Relaxed structures: P-3m1 SnS2(0001) on P41212 MgAs4(100)

15 cells of SnS2(0001) on 2 of MgAs4(100), with [11-20] along [010]; the film is strained by −0.1% and −1.7% in the plane and +1.1% along its normal. The learned potential PET-MAD placed the film on the substrate, for up to three pairs of terminations. DFT then relaxed up to 6 Å on each side of the interface, with the rest of the substrate held and the rest of the film rigid, and the same atoms of each slab alone.

The interface (144 As, 36 Mg, 120 S and 60 Sn atoms), relaxed in r2SCAN+rVV10:
360
Lattice="-10.801 0 0 -5.4005 -15.8457 0 0 0 61.44" pbc="T T F"
As -7.638 -2.043 6.7
As -2.237 -2.043 6.7
Mg -9.094 -4.253 6.904
Mg -3.693 -4.253 6.904
As -7.94 -6.456 7.42
As -2.539 -6.456 7.42
As -15.847 -15.626 7.944
As -10.447 -15.626 7.944
As -11.386 -3.358 7.904
As -5.986 -3.358 7.904
As -8.383 -0.866 8.706
As -2.982 -0.866 8.706
Mg -9.628 -7.772 8.964
Mg -4.228 -7.772 8.964
As -10.937 -13.681 9.072
As -5.537 -13.681 9.072
As -7.321 -4.952 9.245
As -1.92 -4.952 9.245
As -11.313 -9.889 9.385
As -5.912 -9.889 9.385
As -10.316 -2.037 9.685
As -4.915 -2.037 9.685
As -14.354 -12.554 9.927
As -8.953 -12.554 9.927
As -10.727 -5.83 10.322
As -5.326 -5.83 10.322
As -13.034 -8.683 10.594
As -7.634 -8.683 10.594
Mg -11.877 -15.803 10.676
Mg -6.476 -15.803 10.676
As -10.424 -11.103 11.289
As -5.023 -11.103 11.289
Mg -9.123 -3.95 11.312
Mg -3.722 -3.95 11.312
As -13.396 -13.866 11.73
As -7.996 -13.866 11.73
As -11.736 -7.173 12.038
As -6.336 -7.173 12.038
As -7.536 -1.96 12.183
As -2.136 -1.96 12.183
As -14.039 -9.904 12.426
As -8.639 -9.904 12.426
As -15.256 -15.1 12.663
As -9.855 -15.1 12.663
As -8.224 -5.942 12.84
As -2.824 -5.942 12.84
As -11.162 -3.215 13.248
As -5.761 -3.215 13.248
Mg -12.435 -11.884 13.368
Mg -7.035 -11.884 13.368
Mg -9.735 -7.923 13.936
Mg -4.334 -7.923 13.936
As -8.461 -0.746 14.056
As -3.061 -0.746 14.056
As -10.925 -13.865 14.464
As -5.524 -13.865 14.464
As -7.155 -4.708 14.642
As -1.754 -4.708 14.642
As -11.339 -9.903 14.879
As -5.939 -9.903 14.879
As -10.263 -1.98 15.126
As -4.862 -1.98 15.126
As -14.447 -12.63 15.363
As -9.047 -12.63 15.363
As -10.677 -5.942 15.541
As -5.277 -5.942 15.541
As -13.141 -8.669 15.948
As -7.74 -8.669 15.948
Mg -6.467 0 16.069
Mg -1.066 0 16.069
Mg -9.167 -3.961 16.637
Mg -3.766 -3.961 16.637
As -10.441 -11.138 16.757
As -5.04 -11.138 16.757
As -13.378 -13.865 17.165
As -7.977 -13.865 17.165
As -11.747 -7.177 17.342
As -6.346 -7.177 17.342
As -7.563 -1.981 17.579
As -2.162 -1.981 17.579
As -14.039 -9.904 17.826
As -8.639 -9.904 17.826
As -15.256 -15.1 18.063
As -9.855 -15.1 18.063
As -8.224 -5.942 18.241
As -2.824 -5.942 18.241
As -11.162 -3.215 18.649
As -5.761 -3.215 18.649
Mg -12.435 -11.884 18.769
Mg -7.035 -11.884 18.769
Mg -9.735 -7.923 19.337
Mg -4.334 -7.923 19.337
As -8.461 -0.746 19.457
As -3.061 -0.746 19.457
As -10.925 -13.865 19.865
As -5.524 -13.865 19.865
As -7.155 -4.708 20.042
As -1.754 -4.708 20.042
As -11.339 -9.903 20.279
As -5.939 -9.903 20.279
As -10.263 -1.98 20.527
As -4.862 -1.98 20.527
As -14.447 -12.63 20.764
As -9.047 -12.63 20.764
As -10.677 -5.942 20.941
As -5.277 -5.942 20.941
As -13.141 -8.669 21.349
As -7.74 -8.669 21.349
Mg -6.467 0 21.469
Mg -1.066 0 21.469
Mg -9.167 -3.961 22.037
Mg -3.766 -3.961 22.037
As -10.441 -11.138 22.157
As -5.04 -11.138 22.157
As -13.378 -13.865 22.565
As -7.977 -13.865 22.565
As -11.747 -7.177 22.743
As -6.346 -7.177 22.743
As -7.563 -1.981 22.98
As -2.162 -1.981 22.98
As -14.039 -9.904 23.227
As -8.639 -9.904 23.227
As -15.256 -15.1 23.464
As -9.855 -15.1 23.464
As -8.224 -5.942 23.641
As -2.824 -5.942 23.641
As -11.162 -3.215 24.049
As -5.761 -3.215 24.049
Mg -12.435 -11.884 24.169
Mg -7.035 -11.884 24.169
Mg -9.735 -7.923 24.737
Mg -4.334 -7.923 24.737
As -8.461 -0.746 24.858
As -3.061 -0.746 24.858
As -10.925 -13.865 25.265
As -5.524 -13.865 25.265
As -7.155 -4.708 25.443
As -1.754 -4.708 25.443
As -5.894 -9.935 25.72
As -11.366 -9.841 25.788
As -10.225 -1.997 25.93
As -4.862 -1.986 25.912
As -14.423 -12.657 26.1
As -9.049 -12.652 26.154
As -5.325 -5.988 26.335
As -10.765 -5.982 26.46
Mg -6.387 -15.826 26.815
As -7.722 -8.756 26.828
Mg -6.466 -0.021 26.776
As -13.184 -8.665 26.961
Mg -3.682 -3.995 27.243
Mg -9.23 -4.04 27.473
As -4.92 -11.164 27.569
As -10.329 -11.1 27.583
As -13.394 -13.975 27.831
As -8.096 -14.03 27.878
As -2.118 -1.925 28.146
As -6.317 -7.247 28.18
As -11.896 -7.064 28.374
As -7.543 -1.988 28.535
As -14.046 -9.943 28.84
As -8.561 -9.936 28.779
As -10.096 -15.034 28.889
As -15.347 -14.949 28.875
As -8.331 -6.211 29.095
As -3.14 -5.87 29.084
Mg -12.294 -12.031 29.225
As -5.625 -3.406 29.166
Mg -6.899 -12.107 29.253
As -11.37 -3.212 29.48
As -3.143 -0.786 29.998
As -7.667 -4.27 30.188
As -8.653 -0.656 30.294
As -10.636 -13.54 30.715
As -5.207 -13.597 30.781
As -2.32 -4.373 30.833
As -4.286 -2.663 31.079
As -10.386 -1.992 31.347
Mg -6.565 -15.677 31.603
Mg -12.517 -14.877 31.871
S -11.329 -10.115 33.81
S -7.726 -10.12 33.848
S -4.145 -10.118 33.831
S -9.539 -6.919 33.838
S -5.981 -0.557 33.848
S -13.131 -13.323 33.869
S -5.957 -13.28 33.926
S -9.481 -13.241 33.862
S -13.144 -6.924 33.871
S -5.91 -6.921 33.863
S -11.34 -3.78 33.91
S -7.731 -3.759 33.866
S -2.284 -0.572 33.866
S -4.112 -3.839 33.959
S -9.496 -0.544 33.969
Sn -9.528 -15.334 35.311
Sn -11.301 -12.189 35.315
Sn -13.131 -9.049 35.288
Sn -9.526 -9.037 35.294
Sn -5.94 -9.039 35.311
Sn -7.73 -5.894 35.331
Sn -7.735 -12.188 35.42
Sn -4.169 -12.179 35.367
Sn -11.331 -5.904 35.369
Sn -4.128 -5.919 35.432
Sn -5.939 -2.763 35.378
Sn -2.312 -2.774 35.432
Sn -9.525 -2.732 35.385
Sn -13.129 -15.384 35.509
Sn -5.922 -15.356 35.474
S -11.29 -14.295 36.84
S -13.118 -11.167 36.775
S -9.558 -11.115 36.834
S -11.33 -8.021 36.798
S -7.735 -7.993 36.799
S -4.126 -8.038 36.825
S -9.517 -4.845 36.835
S -4.133 -1.597 36.776
S -14.927 -14.271 36.913
S -7.763 -14.341 36.878
S -5.929 -11.111 36.858
S -2.31 -4.861 36.905
S -5.954 -4.845 36.866
S -7.709 -1.68 36.883
S -11.325 -1.647 36.872
S -13.142 -13.275 39.901
S -9.541 -13.275 39.901
S -5.941 -13.275 39.901
S -11.342 -10.105 39.901
S -7.741 -10.105 39.901
S -4.141 -10.105 39.901
S -13.142 -6.936 39.901
S -9.541 -6.936 39.901
S -5.941 -6.936 39.901
S -11.342 -3.767 39.901
S -7.741 -3.767 39.901
S -4.141 -3.767 39.901
S -9.541 -0.598 39.901
S -5.941 -0.598 39.901
S -2.341 -0.598 39.901
Sn -13.143 -15.389 41.38
Sn -9.543 -15.389 41.38
Sn -5.942 -15.389 41.38
Sn -14.943 -12.22 41.38
Sn -11.343 -12.22 41.38
Sn -7.743 -12.22 41.38
Sn -13.143 -9.051 41.38
Sn -9.543 -9.051 41.38
Sn -5.942 -9.051 41.38
Sn -11.343 -5.882 41.38
Sn -7.742 -5.882 41.38
Sn -4.142 -5.882 41.38
Sn -9.543 -2.713 41.38
Sn -5.942 -2.713 41.38
Sn -2.342 -2.713 41.38
S -14.944 -14.332 42.855
S -11.344 -14.332 42.855
S -7.744 -14.332 42.855
S -13.144 -11.162 42.855
S -9.544 -11.162 42.855
S -5.944 -11.162 42.855
S -11.344 -7.993 42.855
S -7.744 -7.993 42.855
S -4.143 -7.993 42.855
S -9.544 -4.824 42.855
S -5.944 -4.824 42.855
S -2.343 -4.824 42.855
S -11.344 -1.655 42.855
S -7.744 -1.655 42.855
S -4.143 -1.655 42.855
S -13.142 -13.275 45.892
S -9.541 -13.275 45.892
S -5.941 -13.275 45.892
S -11.342 -10.105 45.892
S -7.741 -10.105 45.892
S -4.141 -10.105 45.892
S -13.142 -6.936 45.892
S -9.541 -6.936 45.892
S -5.941 -6.936 45.892
S -11.342 -3.767 45.892
S -7.741 -3.767 45.892
S -4.141 -3.767 45.892
S -9.541 -0.598 45.892
S -5.941 -0.598 45.892
S -2.341 -0.598 45.892
Sn -13.143 -15.389 47.37
Sn -9.543 -15.389 47.37
Sn -5.942 -15.389 47.37
Sn -14.943 -12.22 47.37
Sn -11.343 -12.22 47.37
Sn -7.743 -12.22 47.37
Sn -13.143 -9.051 47.37
Sn -9.543 -9.051 47.37
Sn -5.942 -9.051 47.37
Sn -11.343 -5.882 47.37
Sn -7.742 -5.882 47.37
Sn -4.142 -5.882 47.37
Sn -9.543 -2.713 47.37
Sn -5.942 -2.713 47.37
Sn -2.342 -2.713 47.37
S -14.944 -14.332 48.846
S -11.344 -14.332 48.846
S -7.744 -14.332 48.846
S -13.144 -11.162 48.846
S -9.544 -11.162 48.846
S -5.944 -11.162 48.846
S -11.344 -7.993 48.846
S -7.744 -7.993 48.846
S -4.143 -7.993 48.846
S -9.544 -4.824 48.846
S -5.944 -4.824 48.846
S -2.343 -4.824 48.846
S -11.344 -1.655 48.846
S -7.744 -1.655 48.846
S -4.143 -1.655 48.846
S -13.144 -13.259 51.866
S -9.544 -13.259 51.866
S -5.943 -13.259 51.866
S -11.344 -10.09 51.866
S -7.743 -10.09 51.866
S -4.143 -10.09 51.866
S -13.144 -6.921 51.866
S -9.544 -6.921 51.866
S -5.943 -6.921 51.866
S -11.344 -3.752 51.866
S -7.743 -3.752 51.866
S -4.143 -3.752 51.866
S -9.544 -0.583 51.866
S -5.943 -0.583 51.866
S -2.343 -0.583 51.866
Sn -13.143 -15.374 53.343
Sn -9.542 -15.374 53.343
Sn -5.942 -15.374 53.343
Sn -14.943 -12.204 53.343
Sn -11.343 -12.204 53.343
Sn -7.742 -12.204 53.343
Sn -13.143 -9.035 53.343
Sn -9.542 -9.035 53.343
Sn -5.942 -9.035 53.343
Sn -11.343 -5.866 53.343
Sn -7.742 -5.866 53.343
Sn -4.142 -5.866 53.343
Sn -9.542 -2.697 53.343
Sn -5.942 -2.697 53.343
Sn -2.342 -2.697 53.343
S -14.944 -14.315 54.819
S -11.344 -14.315 54.819
S -7.744 -14.315 54.819
S -13.144 -11.146 54.819
S -9.544 -11.146 54.819
S -5.944 -11.146 54.819
S -11.344 -7.977 54.819
S -7.744 -7.977 54.819
S -4.143 -7.977 54.819
S -9.544 -4.808 54.819
S -5.944 -4.808 54.819
S -2.343 -4.808 54.819
S -11.344 -1.639 54.819
S -7.744 -1.639 54.819
S -4.143 -1.639 54.819

The strained slab of P-3m1 SnS2(0001) alone (120 S and 60 Sn atoms), relaxed in r2SCAN+rVV10:
180
Lattice="-10.801 0 0 -5.4005 -15.8457 0 0 0 34.56" pbc="T T F"
S -13.16 -13.304 6.837
S -9.56 -13.302 6.837
S -5.958 -13.304 6.837
S -11.359 -10.134 6.839
S -7.758 -10.133 6.837
S -4.159 -10.133 6.837
S -13.159 -6.965 6.836
S -9.558 -6.964 6.837
S -5.958 -6.964 6.837
S -11.36 -3.796 6.838
S -7.759 -3.795 6.837
S -4.159 -3.794 6.837
S -9.559 -0.627 6.837
S -5.958 -0.626 6.837
S -2.358 -0.626 6.838
Sn -13.158 -15.414 8.313
Sn -9.557 -15.413 8.313
Sn -5.957 -15.414 8.313
Sn -14.958 -12.244 8.312
Sn -11.358 -12.245 8.313
Sn -7.756 -12.244 8.312
Sn -13.158 -9.075 8.313
Sn -9.556 -9.075 8.313
Sn -5.957 -9.074 8.313
Sn -11.357 -5.906 8.312
Sn -7.757 -5.905 8.313
Sn -4.157 -5.905 8.313
Sn -9.559 -2.738 8.313
Sn -5.958 -2.736 8.313
Sn -2.358 -2.736 8.313
S -14.959 -14.359 9.79
S -11.359 -14.359 9.789
S -7.757 -14.358 9.789
S -13.16 -11.189 9.79
S -9.557 -11.189 9.789
S -5.958 -11.188 9.789
S -11.358 -8.02 9.789
S -7.758 -8.019 9.789
S -4.157 -8.019 9.789
S -9.559 -4.851 9.789
S -5.958 -4.85 9.79
S -2.359 -4.852 9.79
S -11.36 -1.683 9.79
S -7.76 -1.682 9.789
S -4.159 -1.681 9.789
S -13.16 -13.287 12.806
S -9.56 -13.287 12.806
S -5.96 -13.287 12.806
S -11.36 -10.118 12.806
S -7.76 -10.118 12.806
S -4.16 -10.118 12.806
S -13.16 -6.948 12.806
S -9.56 -6.948 12.806
S -5.96 -6.948 12.806
S -11.36 -3.779 12.806
S -7.76 -3.779 12.806
S -4.16 -3.779 12.806
S -9.56 -0.61 12.806
S -5.96 -0.61 12.806
S -2.36 -0.61 12.806
Sn -13.162 -15.401 14.285
Sn -9.561 -15.401 14.285
Sn -5.961 -15.401 14.285
Sn -14.962 -12.232 14.285
Sn -11.362 -12.232 14.285
Sn -7.761 -12.232 14.285
Sn -13.162 -9.063 14.285
Sn -9.561 -9.063 14.285
Sn -5.961 -9.063 14.285
Sn -11.362 -5.894 14.285
Sn -7.761 -5.894 14.285
Sn -4.161 -5.894 14.285
Sn -9.561 -2.725 14.285
Sn -5.961 -2.725 14.285
Sn -2.361 -2.725 14.285
S -14.963 -14.344 15.76
S -11.363 -14.344 15.76
S -7.762 -14.344 15.76
S -13.163 -11.175 15.76
S -9.563 -11.175 15.76
S -5.962 -11.175 15.76
S -11.363 -8.005 15.76
S -7.762 -8.005 15.76
S -4.162 -8.005 15.76
S -9.563 -4.836 15.76
S -5.962 -4.836 15.76
S -2.362 -4.836 15.76
S -11.363 -1.667 15.76
S -7.762 -1.667 15.76
S -4.162 -1.667 15.76
S -13.16 -13.287 18.796
S -9.56 -13.287 18.796
S -5.96 -13.287 18.796
S -11.36 -10.118 18.796
S -7.76 -10.118 18.796
S -4.16 -10.118 18.796
S -13.16 -6.948 18.796
S -9.56 -6.948 18.796
S -5.96 -6.948 18.796
S -11.36 -3.779 18.796
S -7.76 -3.779 18.796
S -4.16 -3.779 18.796
S -9.56 -0.61 18.796
S -5.96 -0.61 18.796
S -2.36 -0.61 18.796
Sn -13.162 -15.401 20.275
Sn -9.561 -15.401 20.275
Sn -5.961 -15.401 20.275
Sn -14.962 -12.232 20.275
Sn -11.362 -12.232 20.275
Sn -7.761 -12.232 20.275
Sn -13.162 -9.063 20.275
Sn -9.561 -9.063 20.275
Sn -5.961 -9.063 20.275
Sn -11.362 -5.894 20.275
Sn -7.761 -5.894 20.275
Sn -4.161 -5.894 20.275
Sn -9.561 -2.725 20.275
Sn -5.961 -2.725 20.275
Sn -2.361 -2.725 20.275
S -14.963 -14.344 21.75
S -11.363 -14.344 21.75
S -7.762 -14.344 21.75
S -13.163 -11.175 21.75
S -9.563 -11.175 21.75
S -5.962 -11.175 21.75
S -11.363 -8.005 21.75
S -7.762 -8.005 21.75
S -4.162 -8.005 21.75
S -9.563 -4.836 21.75
S -5.962 -4.836 21.75
S -2.362 -4.836 21.75
S -11.363 -1.667 21.75
S -7.762 -1.667 21.75
S -4.162 -1.667 21.75
S -13.163 -13.271 24.771
S -9.562 -13.271 24.771
S -5.962 -13.271 24.771
S -11.363 -10.102 24.771
S -7.762 -10.102 24.771
S -4.162 -10.102 24.771
S -13.163 -6.933 24.771
S -9.562 -6.933 24.771
S -5.962 -6.933 24.771
S -11.363 -3.764 24.771
S -7.762 -3.764 24.771
S -4.162 -3.764 24.771
S -9.562 -0.595 24.771
S -5.962 -0.595 24.771
S -2.362 -0.595 24.771
Sn -13.162 -15.386 26.248
Sn -9.561 -15.386 26.248
Sn -5.961 -15.386 26.248
Sn -14.962 -12.216 26.248
Sn -11.361 -12.216 26.248
Sn -7.761 -12.216 26.248
Sn -13.162 -9.047 26.248
Sn -9.561 -9.047 26.248
Sn -5.961 -9.047 26.248
Sn -11.361 -5.878 26.248
Sn -7.761 -5.878 26.248
Sn -4.161 -5.878 26.248
Sn -9.561 -2.709 26.248
Sn -5.961 -2.709 26.248
Sn -2.361 -2.709 26.248
S -14.963 -14.327 27.724
S -11.363 -14.327 27.724
S -7.762 -14.327 27.724
S -13.163 -11.158 27.724
S -9.563 -11.158 27.724
S -5.962 -11.158 27.724
S -11.363 -7.989 27.724
S -7.762 -7.989 27.724
S -4.162 -7.989 27.724
S -9.563 -4.82 27.724
S -5.962 -4.82 27.724
S -2.362 -4.82 27.724
S -7.762 -1.651 27.724
S -4.162 -1.651 27.724
S -0.562 -1.651 27.724

The interface (144 As, 36 Mg, 120 S and 60 Sn atoms), relaxed in r2SCAN+rVV10:
360
Lattice="-10.801 0 0 -5.4005 -15.8457 0 0 0 64" pbc="T T F"
Mg -11.98 -15.441 7.647
Mg -6.579 -15.441 7.647
As -13.469 -13.335 7.568
As -8.069 -13.335 7.568
As -7.58 -1.991 8.057
As -2.18 -1.991 8.057
As -14.997 -14.845 8.606
As -9.597 -14.845 8.606
As -11.202 -3.263 9.136
As -5.802 -3.263 9.136
Mg -12.536 -12.036 9.671
Mg -7.136 -12.036 9.671
As -8.399 -0.723 9.96
As -2.998 -0.723 9.96
As -10.861 -13.893 10.447
As -5.461 -13.893 10.447
As -7.161 -4.624 10.622
As -1.76 -4.624 10.622
As -11.331 -9.862 10.738
As -5.93 -9.862 10.738
As -10.203 -1.982 10.96
As -4.802 -1.982 10.96
As -14.494 -12.624 11.406
As -9.093 -12.624 11.406
As -10.765 -5.875 11.403
As -5.365 -5.875 11.403
As -13.175 -8.65 11.784
As -7.775 -8.65 11.784
Mg -6.434 -0.062 11.935
Mg -1.033 -0.062 11.935
Mg -9.114 -3.938 12.483
Mg -3.714 -3.938 12.483
As -10.506 -11.085 12.664
As -5.106 -11.085 12.664
As -13.354 -13.896 13.104
As -7.954 -13.896 13.104
As -11.749 -7.168 13.19
As -6.348 -7.168 13.19
As -7.545 -1.983 13.465
As -2.144 -1.983 13.465
As -14.039 -9.904 13.697
As -8.639 -9.904 13.697
As -15.256 -15.1 13.934
As -9.855 -15.1 13.934
As -8.224 -5.942 14.112
As -2.824 -5.942 14.112
As -11.162 -3.215 14.519
As -5.761 -3.215 14.519
Mg -12.435 -11.884 14.64
Mg -7.035 -11.884 14.64
Mg -9.735 -7.923 15.207
Mg -4.334 -7.923 15.207
As -8.461 -0.746 15.328
As -3.061 -0.746 15.328
As -10.925 -13.865 15.736
As -5.524 -13.865 15.736
As -7.155 -4.708 15.913
As -1.754 -4.708 15.913
As -11.339 -9.903 16.15
As -5.939 -9.903 16.15
As -10.263 -1.98 16.397
As -4.862 -1.98 16.397
As -14.447 -12.63 16.634
As -9.047 -12.63 16.634
As -10.677 -5.942 16.812
As -5.277 -5.942 16.812
As -13.141 -8.669 17.22
As -7.74 -8.669 17.22
Mg -6.467 0 17.34
Mg -1.066 0 17.34
Mg -9.167 -3.961 17.908
Mg -3.766 -3.961 17.908
As -10.441 -11.138 18.028
As -5.04 -11.138 18.028
As -13.378 -13.865 18.436
As -7.977 -13.865 18.436
As -11.747 -7.177 18.613
As -6.346 -7.177 18.613
As -7.563 -1.981 18.85
As -2.162 -1.981 18.85
As -14.039 -9.904 19.098
As -8.639 -9.904 19.098
As -15.256 -15.1 19.334
As -9.855 -15.1 19.334
As -8.224 -5.942 19.512
As -2.824 -5.942 19.512
As -11.162 -3.215 19.92
As -5.761 -3.215 19.92
Mg -12.435 -11.884 20.04
Mg -7.035 -11.884 20.04
Mg -9.735 -7.923 20.608
Mg -4.334 -7.923 20.608
As -8.461 -0.746 20.728
As -3.061 -0.746 20.728
As -10.925 -13.865 21.136
As -5.524 -13.865 21.136
As -7.155 -4.708 21.314
As -1.754 -4.708 21.314
As -11.339 -9.903 21.55
As -5.939 -9.903 21.55
As -10.263 -1.98 21.798
As -4.862 -1.98 21.798
As -14.447 -12.63 22.035
As -9.047 -12.63 22.035
As -10.677 -5.942 22.212
As -5.277 -5.942 22.212
As -13.141 -8.669 22.62
As -7.74 -8.669 22.62
Mg -6.467 0 22.74
Mg -1.066 0 22.74
Mg -9.167 -3.961 23.308
Mg -3.766 -3.961 23.308
As -10.441 -11.138 23.429
As -5.04 -11.138 23.429
As -13.378 -13.865 23.836
As -7.977 -13.865 23.836
As -11.747 -7.177 24.014
As -6.346 -7.177 24.014
As -7.563 -1.981 24.251
As -2.162 -1.981 24.251
As -14.039 -9.904 24.498
As -8.639 -9.904 24.498
As -15.256 -15.1 24.735
As -9.855 -15.1 24.735
As -8.224 -5.942 24.913
As -2.824 -5.942 24.913
As -11.162 -3.215 25.32
As -5.761 -3.215 25.32
Mg -12.435 -11.884 25.441
Mg -7.035 -11.884 25.441
Mg -9.735 -7.923 26.009
Mg -4.334 -7.923 26.009
As -8.461 -0.746 26.129
As -3.061 -0.746 26.129
As -10.925 -13.865 26.537
As -5.524 -13.865 26.537
As -7.155 -4.708 26.714
As -1.754 -4.708 26.714
As -11.33 -9.925 26.99
As -5.934 -9.912 26.988
As -10.242 -1.983 27.19
As -4.834 -1.995 27.193
As -14.466 -12.571 27.418
As -9.062 -12.592 27.433
As -10.643 -5.915 27.556
As -5.269 -5.93 27.6
As -13.196 -8.746 28.023
As -7.793 -8.743 28.042
Mg -6.451 -0.041 28.113
Mg -1.057 -0.022 28.117
Mg -9.111 -3.909 28.707
Mg -3.722 -3.933 28.72
As -10.458 -11.181 28.893
As -5.052 -11.161 28.893
As -13.388 -13.683 29.335
As -11.771 -7.188 29.261
As -6.39 -7.197 29.324
As -8 -13.714 29.351
As -2.105 -1.956 29.649
As -7.453 -1.974 29.686
As -14.992 -15.255 29.784
As -9.618 -15.277 29.825
As -8.524 -10.072 29.95
As -13.955 -10.016 29.96
As -8.179 -5.875 30.328
As -2.733 -5.922 30.272
As -11.048 -3.175 30.65
As -5.596 -3.192 30.709
Mg -9.802 -7.972 30.892
Mg -4.378 -7.866 31.011
As -2.958 -0.663 31.538
As -8.378 -0.637 31.519
As -12.261 -4.851 32.021
As -6.811 -4.853 32.07
As -10.317 -1.794 32.489
As -4.792 -1.901 32.585
As -10.343 -6.122 32.693
As -5.107 -6.253 32.984
Mg -9.002 -3.914 33.258
Mg -3.649 -4.097 33.601
S -14.44 -13.361 35.568
S -10.839 -13.352 35.553
S -7.237 -13.358 35.565
S -12.643 -10.173 35.578
S -9.05 -10.164 35.563
S -5.431 -10.161 35.563
S -10.85 -7.02 35.624
S -7.278 -6.97 35.578
S -3.608 -7.01 35.602
S -5.433 -3.821 35.644
S -1.891 -3.844 35.611
S -10.846 -0.652 35.643
S -7.253 -0.689 35.629
S -3.625 -0.674 35.633
S -9.017 -3.846 35.715
Sn -12.639 -12.281 37.033
Sn -9.035 -12.274 37.027
Sn -5.44 -12.274 37.032
Sn -7.242 -9.121 37.041
Sn -14.439 -15.424 37.098
Sn -10.836 -15.422 37.06
Sn -7.241 -15.418 37.102
Sn -10.847 -9.139 37.102
Sn -3.633 -9.133 37.089
Sn -12.652 -5.987 37.142
Sn -5.441 -5.967 37.076
Sn -9.028 -6.014 37.164
Sn -3.643 -2.758 37.181
Sn -10.853 -2.72 37.164
Sn -7.22 -2.722 37.214
S -12.628 -14.373 38.543
S -9.045 -14.362 38.543
S -14.438 -11.24 38.53
S -10.837 -11.248 38.531
S -7.236 -11.221 38.513
S -5.453 -8.066 38.539
S -5.436 -14.357 38.559
S -12.645 -8.088 38.609
S -9.026 -8.107 38.6
S -10.845 -4.886 38.566
S -7.211 -4.89 38.586
S -3.651 -4.901 38.588
S -9.048 -1.679 38.622
S -1.847 -1.68 38.618
S -5.419 -1.646 38.624
S -14.417 -13.313 41.627
S -10.816 -13.313 41.627
S -7.216 -13.313 41.627
S -12.616 -10.144 41.627
S -9.016 -10.144 41.627
S -5.416 -10.144 41.627
S -10.816 -6.975 41.627
S -7.216 -6.975 41.627
S -3.616 -6.975 41.627
S -9.016 -3.806 41.627
S -5.416 -3.806 41.627
S -1.815 -3.806 41.627
S -10.816 -0.637 41.627
S -7.216 -0.637 41.627
S -3.616 -0.637 41.627
Sn -14.418 -15.428 43.106
Sn -10.818 -15.428 43.106
Sn -7.217 -15.428 43.106
Sn -12.618 -12.259 43.106
Sn -9.017 -12.259 43.106
Sn -5.417 -12.259 43.106
Sn -10.818 -9.09 43.106
Sn -7.217 -9.09 43.106
Sn -3.617 -9.09 43.106
Sn -12.618 -5.921 43.106
Sn -9.017 -5.921 43.106
Sn -5.417 -5.921 43.106
Sn -10.818 -2.752 43.106
Sn -7.217 -2.752 43.106
Sn -3.617 -2.752 43.106
S -12.619 -14.371 44.581
S -9.019 -14.371 44.581
S -5.418 -14.371 44.581
S -14.419 -11.201 44.581
S -10.819 -11.201 44.581
S -7.219 -11.201 44.581
S -12.619 -8.032 44.581
S -9.019 -8.032 44.581
S -5.418 -8.032 44.581
S -10.819 -4.863 44.581
S -7.219 -4.863 44.581
S -3.618 -4.863 44.581
S -9.019 -1.694 44.581
S -5.418 -1.694 44.581
S -1.818 -1.694 44.581
S -14.417 -13.313 47.618
S -10.816 -13.313 47.618
S -7.216 -13.313 47.618
S -12.616 -10.144 47.618
S -9.016 -10.144 47.618
S -5.416 -10.144 47.618
S -10.816 -6.975 47.618
S -7.216 -6.975 47.618
S -3.616 -6.975 47.618
S -9.016 -3.806 47.618
S -5.416 -3.806 47.618
S -1.815 -3.806 47.618
S -10.816 -0.637 47.618
S -7.216 -0.637 47.618
S -3.616 -0.637 47.618
Sn -14.418 -15.428 49.097
Sn -10.818 -15.428 49.097
Sn -7.217 -15.428 49.097
Sn -12.618 -12.259 49.097
Sn -9.017 -12.259 49.097
Sn -5.417 -12.259 49.097
Sn -10.818 -9.09 49.097
Sn -7.217 -9.09 49.097
Sn -3.617 -9.09 49.097
Sn -12.618 -5.921 49.097
Sn -9.017 -5.921 49.097
Sn -5.417 -5.921 49.097
Sn -10.818 -2.752 49.097
Sn -7.217 -2.752 49.097
Sn -3.617 -2.752 49.097
S -12.619 -14.371 50.572
S -9.019 -14.371 50.572
S -5.418 -14.371 50.572
S -14.419 -11.201 50.572
S -10.819 -11.201 50.572
S -7.219 -11.201 50.572
S -12.619 -8.032 50.572
S -9.019 -8.032 50.572
S -5.418 -8.032 50.572
S -10.819 -4.863 50.572
S -7.219 -4.863 50.572
S -3.618 -4.863 50.572
S -9.019 -1.694 50.572
S -5.418 -1.694 50.572
S -1.818 -1.694 50.572
S -14.419 -13.298 53.592
S -10.819 -13.298 53.592
S -7.218 -13.298 53.592
S -12.619 -10.129 53.592
S -9.018 -10.129 53.592
S -5.418 -10.129 53.592
S -10.819 -6.96 53.592
S -7.218 -6.96 53.592
S -3.618 -6.96 53.592
S -9.018 -3.791 53.592
S -5.418 -3.791 53.592
S -1.818 -3.791 53.592
S -10.818 -0.622 53.592
S -7.218 -0.622 53.592
S -3.618 -0.622 53.592
Sn -14.418 -15.412 55.069
Sn -10.817 -15.412 55.069
Sn -7.217 -15.412 55.069
Sn -12.617 -12.243 55.069
Sn -9.017 -12.243 55.069
Sn -5.417 -12.243 55.069
Sn -10.817 -9.074 55.069
Sn -7.217 -9.074 55.069
Sn -3.617 -9.074 55.069
Sn -12.617 -5.905 55.069
Sn -9.017 -5.905 55.069
Sn -5.417 -5.905 55.069
Sn -10.817 -2.736 55.069
Sn -7.217 -2.736 55.069
Sn -3.617 -2.736 55.069
S -12.619 -14.354 56.545
S -9.019 -14.354 56.545
S -5.418 -14.354 56.545
S -14.419 -11.185 56.545
S -10.819 -11.185 56.545
S -7.219 -11.185 56.545
S -12.619 -8.016 56.545
S -9.019 -8.016 56.545
S -5.418 -8.016 56.545
S -10.819 -4.847 56.545
S -7.218 -4.847 56.545
S -3.618 -4.847 56.545
S -9.019 -1.677 56.545
S -5.418 -1.677 56.545
S -1.818 -1.677 56.545
